Relaxed structures: R-3m PtCoO2(01-12) on I-42d ZnGeAs2(101)

4 cells of PtCoO2(01-12) on 2 of ZnGeAs2(101), with [2-1-10] along [010]; the film is strained by +1.6% and +0.4% in the plane and −0.7% along its normal. The learned potential PET-MAD placed the film on the substrate, for up to three pairs of terminations. DFT then relaxed up to 6 Å on each side of the interface, with the rest of the substrate held and the rest of the film rigid, and the same atoms of each slab alone.

The interface (40 As, 20 Co, 20 Ge, 40 O, 20 Pt and 20 Zn atoms), relaxed in r2SCAN+rVV10:
160
Lattice="5.655 0 0 0 12.5163 0 0 0 50.4" pbc="T T F"
As 1.782 1.786 6.966
Zn 0.071 0.336 7.486
Zn 0.446 3.406 8.199
As 1.589 5.557 8.337
As 4.087 11.476 8.419
Ge 2.813 0.984 9.027
As 1.469 9.245 9.439
Ge 0.316 7.192 9.536
As 4.262 2.873 9.693
Ge 2.863 4.764 10.277
Ge 5.632 11.012 10.289
As 1.411 0.385 10.957
As 4.172 6.7 11.007
Zn 2.749 8.642 11.507
Zn 0.024 2.284 11.583
As 1.432 4.184 12.193
As 4.24 10.441 12.21
Zn 0 6.064 12.832
Zn 2.828 12.322 12.832
As 4.241 1.691 13.466
As 1.414 7.95 13.466
Ge 2.828 3.574 14.094
Ge 0 9.832 14.094
As 4.238 5.458 14.724
As 1.41 11.716 14.724
Ge 0 1.083 15.355
Ge 2.828 7.342 15.355
As 1.414 2.966 15.982
As 4.241 9.224 15.982
Zn 0 4.851 16.616
Zn 2.828 11.109 16.616
As 4.245 0.477 17.247
As 1.417 6.735 17.247
Zn 2.828 2.361 17.877
Zn 0 8.619 17.877
As 4.241 4.247 18.511
As 1.414 10.505 18.511
Ge 2.828 6.129 19.139
Ge 0 12.387 19.139
As 1.41 1.754 19.769
As 4.238 8.013 19.769
Ge 0 3.638 20.4
Ge 2.828 9.897 20.4
As 1.414 5.521 21.027
As 4.241 11.779 21.027
Zn 2.828 1.148 21.661
Zn 0 7.406 21.661
As 4.245 3.032 22.292
As 1.417 9.29 22.292
Zn 2.828 4.916 22.922
Zn 0 11.174 22.922
As 1.414 0.543 23.556
As 4.241 6.801 23.556
Ge 0 2.426 24.183
Ge 2.828 8.684 24.183
As 1.41 4.309 24.814
As 4.238 10.568 24.814
Ge 0 6.194 25.445
Ge 2.828 12.452 25.445
As 4.241 1.818 26.072
As 1.414 8.076 26.072
Zn 0.068 10.015 26.628
Zn 2.772 3.663 26.77
As 1.401 11.9 27.347
As 4.247 5.529 27.362
Zn 2.89 7.466 27.904
Zn 0.057 1.347 27.969
As 4.243 9.438 28.43
As 1.532 3.075 28.836
Ge 2.897 11.323 29.189
Ge 5.652 4.882 29.287
As 1.31 6.902 29.689
As 4.128 0.803 29.78
Ge 0.05 8.863 30.257
Ge 2.681 2.37 31.089
As 1.57 10.562 31.096
As 4.254 4.3 31.244
Zn 2.816 6.237 31.322
Zn 5.553 12.286 31.284
As 4.175 9.065 32.078
O 2.905 12.282 33.132
O 0.091 6.081 33.196
O 0.032 12.324 33.208
O 2.837 6.087 33.261
Pt 2.87 1.709 33.644
Co 4.324 4.918 33.611
Co 1.489 11.175 33.635
Pt 0.037 1.753 33.739
Co 1.439 4.941 33.725
Co 4.279 11.111 33.673
Pt 0.059 8.004 33.76
Pt 2.803 8.008 33.827
O 2.883 3.719 34.142
O 0.045 3.728 34.166
O 0.079 9.99 34.22
O 2.84 9.993 34.242
O 1.462 5.373 35.531
O 4.29 5.377 35.517
O 1.462 11.652 35.509
O 4.283 11.657 35.517
Pt 1.467 1.073 36.034
Pt 4.271 1.079 36.026
Co 0.041 4.202 36.006
Co 2.883 4.2 35.994
Pt 1.447 7.333 36.031
Co 0.05 10.483 36.019
Co 2.869 10.486 36.03
Pt 4.29 7.314 36.087
O 1.464 3.03 36.521
O 4.285 3.036 36.52
O 1.455 9.301 36.529
O 4.289 9.298 36.536
O 0.048 4.694 37.847
O 2.876 4.695 37.841
O 0.048 10.959 37.855
O 2.876 10.959 37.86
Pt 0.049 0.394 38.351
Pt 2.876 0.394 38.351
Co 1.462 3.522 38.353
Co 4.29 3.522 38.353
Pt 0.049 6.652 38.351
Pt 2.876 6.652 38.351
Co 1.462 9.78 38.353
Co 4.29 9.78 38.353
O 0.049 2.356 38.853
O 2.877 2.356 38.853
O 0.049 8.614 38.853
O 2.877 8.614 38.853
O 1.464 4.007 40.17
O 4.291 4.007 40.17
O 1.464 10.265 40.17
O 4.291 10.265 40.17
Pt 1.462 5.971 40.635
Pt 4.289 5.971 40.635
Pt 1.462 12.229 40.635
Pt 4.289 12.229 40.635
Co 0.049 2.846 40.686
Co 2.876 2.846 40.686
Co 0.049 9.104 40.686
Co 2.876 9.104 40.686
O 1.463 1.678 41.157
O 4.29 1.678 41.157
O 1.463 7.936 41.157
O 4.29 7.936 41.157
O 0.048 3.309 42.545
O 2.876 3.309 42.545
O 0.048 9.567 42.545
O 2.876 9.567 42.545
Pt 0.048 5.309 42.92
Pt 2.876 5.309 42.92
Pt 0.048 11.567 42.92
Pt 2.876 11.567 42.92
Co 1.462 2.048 42.962
Co 4.29 2.048 42.962
Co 1.462 8.306 42.962
Co 4.29 8.306 42.962
O 0.048 0.95 43.441
O 2.875 0.95 43.441
O 0.048 7.208 43.441
O 2.875 7.208 43.441

The strained slab of R-3m PtCoO2(01-12) alone (20 Co, 40 O and 20 Pt atoms), relaxed in r2SCAN+rVV10:
80
Lattice="5.655 0 0 0 12.5163 0 0 0 24" pbc="T T F"
O 0.042 6.15 6.883
O 2.87 6.15 6.883
O 0.043 12.408 6.883
O 2.87 12.408 6.883
Pt 0.043 1.795 7.408
Pt 2.87 1.795 7.408
Co 1.456 5.061 7.374
Co 4.284 5.06 7.374
Pt 0.043 8.053 7.408
Pt 2.87 8.053 7.408
Co 1.456 11.318 7.374
Co 4.284 11.319 7.374
O 0.043 3.802 7.807
O 2.869 3.802 7.807
O 0.042 10.06 7.807
O 2.87 10.06 7.807
O 1.456 5.428 9.188
O 4.284 5.428 9.188
O 1.456 11.686 9.188
O 4.284 11.686 9.188
Pt 1.457 1.117 9.698
Pt 4.284 1.117 9.698
Co 0.043 4.247 9.652
Co 2.87 4.247 9.652
Pt 1.457 7.375 9.698
Pt 4.284 7.375 9.698
Co 0.043 10.505 9.652
Co 2.87 10.505 9.652
O 1.456 3.072 10.172
O 4.284 3.072 10.172
O 1.456 9.33 10.172
O 4.284 9.33 10.172
O 0.043 4.727 11.499
O 2.87 4.727 11.499
O 0.043 10.986 11.499
O 2.87 10.986 11.499
Pt 0.043 0.426 11.998
Pt 2.871 0.426 11.998
Co 1.457 3.553 12
Co 4.284 3.553 12
Pt 0.043 6.684 11.998
Pt 2.871 6.684 11.998
Co 1.457 9.812 12
Co 4.284 9.812 12
O 0.044 2.387 12.501
O 2.871 2.387 12.501
O 0.044 8.646 12.501
O 2.871 8.646 12.501
O 1.458 4.038 13.817
O 4.286 4.038 13.817
O 1.458 10.296 13.817
O 4.286 10.296 13.817
Co 0.043 2.877 14.333
Co 2.87 2.877 14.333
Pt 1.456 6.002 14.282
Pt 4.284 6.002 14.282
Co 0.043 9.136 14.333
Co 2.87 9.136 14.333
Pt 1.456 12.26 14.282
Pt 4.284 12.26 14.282
O 1.457 1.709 14.805
O 4.285 1.709 14.805
O 1.457 7.967 14.805
O 4.285 7.967 14.805
O 0.043 3.34 16.192
O 2.87 3.34 16.192
O 0.043 9.598 16.192
O 2.87 9.598 16.192
Co 1.457 2.08 16.61
Co 4.284 2.08 16.61
Pt 0.042 5.341 16.568
Pt 2.87 5.341 16.568
Co 1.457 8.338 16.61
Co 4.284 8.338 16.61
Pt 0.042 11.599 16.568
Pt 2.87 11.599 16.568
O 0.042 0.982 17.088
O 2.87 0.982 17.088
O 0.042 7.24 17.088
O 2.87 7.24 17.088
